Relaxed structures from a DFT study of Fe on Si's site in SiGe (F-43m)

They can include metastable forms and reference structures, such as a clean host or a free molecule. Learned potentials proposed many of the starting structures, and made any amorphous part.

A periodic cell (FeGe108Si107, charge -2, net moment 4 μB), relaxed in HSE06:
216
Lattice="-0.0001 0 -16.6403 16.6402 0 0.0001 0 -16.6402 0" pbc="T T T"
Si 6.922 -15.263 -15.264
Si 12.485 -15.252 -15.254
Si 1.348 -15.246 -15.252
Si 4.151 -12.489 -15.262
Si 9.706 -12.483 -15.254
Si 15.252 -12.482 -15.252
Si 1.387 -9.707 -15.255
Si 6.933 -9.708 -15.254
Si 12.481 -9.706 -15.254
Si 4.162 -6.931 -15.252
Si 9.708 -6.931 -15.254
Si 15.262 -6.925 -15.262
Si 1.425 -4.167 -15.252
Si 6.928 -4.161 -15.254
Si 12.491 -4.15 -15.263
Si 4.156 -1.421 -15.258
Si 9.707 -1.387 -15.256
Si 15.258 -1.352 -15.258
Ge 5.542 -13.871 -13.872
Ge 11.094 -13.869 -13.869
Ge 0.01 -13.85 -13.852
Ge 2.774 -11.095 -13.868
Ge 8.319 -11.096 -13.867
Ge 13.867 -11.093 -13.868
Ge -0.001 -8.318 -13.868
Ge 5.546 -8.32 -13.868
Ge 11.094 -8.318 -13.867
Ge 2.764 -5.564 -13.852
Ge 8.319 -5.544 -13.868
Ge 13.871 -5.542 -13.871
Ge 0.006 -2.771 -13.893
Ge 5.556 -2.762 -13.858
Ge 11.096 -2.774 -13.869
Ge 2.767 -0.002 -13.893
Ge 8.317 0 -13.869
Ge 13.858 -0.011 -13.858
Si 4.15 -15.263 -12.492
Si 9.706 -15.254 -12.482
Si 15.253 -15.253 -12.485
Si 1.384 -12.467 -12.468
Si 6.93 -12.484 -12.484
Si 12.481 -12.482 -12.481
Si 4.16 -9.708 -12.481
Si 9.707 -9.707 -12.481
Si 15.253 -9.706 -12.481
Si 1.389 -6.946 -12.468
Si 6.933 -6.932 -12.481
Si 12.483 -6.929 -12.484
Si 4.16 -4.161 -12.486
Si 9.708 -4.159 -12.482
Si 15.263 -4.15 -12.492
Si 1.387 -1.387 -12.494
Si 6.942 -1.39 -12.472
Si 12.471 -1.383 -12.471
Ge 2.774 -13.869 -11.096
Ge 8.319 -13.868 -11.095
Ge 13.868 -13.869 -11.095
Ge -0.001 -11.087 -11.087
Ge 5.546 -11.096 -11.095
Ge 11.094 -11.094 -11.094
Ge 2.774 -8.326 -11.087
Ge 8.319 -8.319 -11.094
Ge 13.867 -8.318 -11.095
Ge 0 -5.544 -11.096
Ge 5.545 -5.544 -11.095
Ge 11.095 -5.546 -11.095
Ge 2.772 -2.771 -11.099
Ge 8.325 -2.773 -11.088
Ge 13.869 -2.773 -11.097
Ge 0.002 -0.002 -11.099
Ge 5.544 0 -11.097
Ge 11.088 0 -11.088
Si 1.387 -15.256 -9.707
Si 6.932 -15.254 -9.708
Si 12.482 -15.254 -9.706
Si 4.16 -12.483 -9.708
Si 9.707 -12.481 -9.707
Si 15.254 -12.483 -9.706
Si 1.387 -9.707 -9.707
Si 6.932 -9.707 -9.707
Si 12.481 -9.707 -9.707
Si 4.16 -6.931 -9.706
Si 9.707 -6.932 -9.707
Si 15.254 -6.931 -9.708
Si 1.387 -4.157 -9.707
Si 6.932 -4.159 -9.706
Si 12.482 -4.159 -9.708
Si 4.158 -1.387 -9.707
Si 9.707 -1.387 -9.707
Si 15.256 -1.387 -9.707
Ge 0 -13.869 -8.318
Ge 5.545 -13.869 -8.319
Ge 11.095 -13.868 -8.319
Ge 2.774 -11.087 -8.327
Ge 8.319 -11.094 -8.319
Ge 13.867 -11.096 -8.319
Ge -0.001 -8.326 -8.327
Ge 5.546 -8.318 -8.319
Ge 11.094 -8.319 -8.319
Ge 2.774 -5.544 -8.318
Ge 8.319 -5.546 -8.319
Ge 13.868 -5.544 -8.319
Ge 0.002 -2.771 -8.315
Ge 5.544 -2.773 -8.317
Ge 11.088 -2.773 -8.325
Ge 2.772 -0.002 -8.315
Ge 8.325 0 -8.325
Ge 13.869 0 -8.317
Si 4.16 -15.253 -6.928
Si 9.708 -15.254 -6.932
Si 15.264 -15.263 -6.922
Si 1.389 -12.467 -6.946
Si 6.933 -12.482 -6.932
Si 12.483 -12.484 -6.93
Si 4.16 -9.706 -6.933
Si 9.707 -9.707 -6.932
Si 15.253 -9.708 -6.933
Si 1.384 -6.946 -6.946
Si 6.93 -6.929 -6.93
Si 12.481 -6.932 -6.932
Si 4.15 -4.15 -6.922
Si 9.706 -4.159 -6.932
Si 15.253 -4.161 -6.928
Si 1.387 -1.387 -6.92
Si 6.942 -1.383 -6.942
Si 12.471 -1.39 -6.942
Ge 2.764 -13.85 -5.562
Ge 0.01 -5.564 -5.562
Ge 13.858 -2.762 -5.555
Ge 5.556 -0.011 -5.555
Ge 8.319 -13.869 -5.545
Ge 13.871 -13.871 -5.542
Ge -0.001 -11.095 -5.546
Ge 5.546 -11.093 -5.546
Ge 11.095 -11.096 -5.546
Ge 2.774 -8.318 -5.546
Ge 8.319 -8.318 -5.546
Ge 13.867 -8.32 -5.546
Ge 5.542 -5.542 -5.542
Ge 11.095 -5.544 -5.545
Ge 2.767 -2.771 -5.521
Ge 8.317 -2.774 -5.544
Ge 0.007 -0.002 -5.521
Ge 11.096 0 -5.544
Si 6.928 -15.253 -4.16
Si 12.491 -15.263 -4.15
Si 1.425 -15.246 -4.162
Si 4.162 -12.482 -4.162
Si 9.708 -12.483 -4.16
Si 15.262 -12.489 -4.151
Si 1.387 -9.707 -4.159
Si 6.933 -9.706 -4.16
Si 12.481 -9.708 -4.16
Si 4.151 -6.925 -4.151
Si 9.706 -6.931 -4.16
Si 15.252 -6.931 -4.162
Si 1.348 -4.167 -4.162
Si 6.922 -4.15 -4.15
Si 12.485 -4.161 -4.16
Si 4.156 -1.352 -4.155
Si 9.707 -1.387 -4.158
Si 15.258 -1.421 -4.155
Ge 2.775 -16.63 -2.774
Ge 0.003 -13.887 -2.77
Ge 11.096 -13.869 -2.774
Ge 5.562 -13.849 -2.764
Ge 2.772 -11.097 -2.772
Ge 8.327 -11.087 -2.774
Ge 13.868 -11.095 -2.774
Ge 0.001 -8.316 -2.772
Ge 5.546 -8.318 -2.774
Ge 11.086 -8.326 -2.774
Ge 13.851 -5.564 -2.764
Ge 2.77 -5.526 -2.77
Ge 8.318 -5.544 -2.774
Ge 5.521 -2.771 -2.767
Ge 11.099 -2.771 -2.772
Ge 16.638 -2.784 -2.774
Ge 8.315 -0.002 -2.772
Ge 13.892 -0.002 -2.767
Si 9.707 -15.256 -1.387
Si 4.163 -15.246 -1.425
Si 1.387 -12.49 -1.387
Si 6.946 -12.467 -1.389
Si 12.467 -12.467 -1.384
Si 4.159 -9.707 -1.387
Si 9.707 -9.707 -1.387
Si 15.255 -9.707 -1.387
Si 1.387 -6.923 -1.387
Si 6.946 -6.946 -1.384
Si 12.467 -6.946 -1.389
Si 9.707 -4.157 -1.387
Si 15.251 -4.168 -1.425
Fe 1.387 -1.387 -1.386
Si 6.92 -1.387 -1.387
Si 12.494 -1.387 -1.387
Si 15.25 -15.245 -1.348
Si 4.163 -4.168 -1.348
Ge 16.638 -16.63 0.001
Ge 2.77 -13.887 -0.004
Ge 8.318 -13.869 0
Ge 13.851 -13.849 -0.01
Ge 0.001 -11.097 -0.001
Ge 5.546 -11.095 0.001
Ge 11.086 -11.087 0
Ge 2.772 -8.316 -0.001
Ge 8.327 -8.326 0
Ge 13.868 -8.318 0.001
Ge 5.562 -5.564 -0.01
Ge 0.003 -5.526 -0.004
Ge 11.096 -5.544 0
Ge 2.776 -2.784 0.001
Ge 8.315 -2.771 -0.002
Ge 13.892 -2.771 -0.006
Ge 5.521 -0.002 -0.007
Ge 11.099 -0.002 -0.002
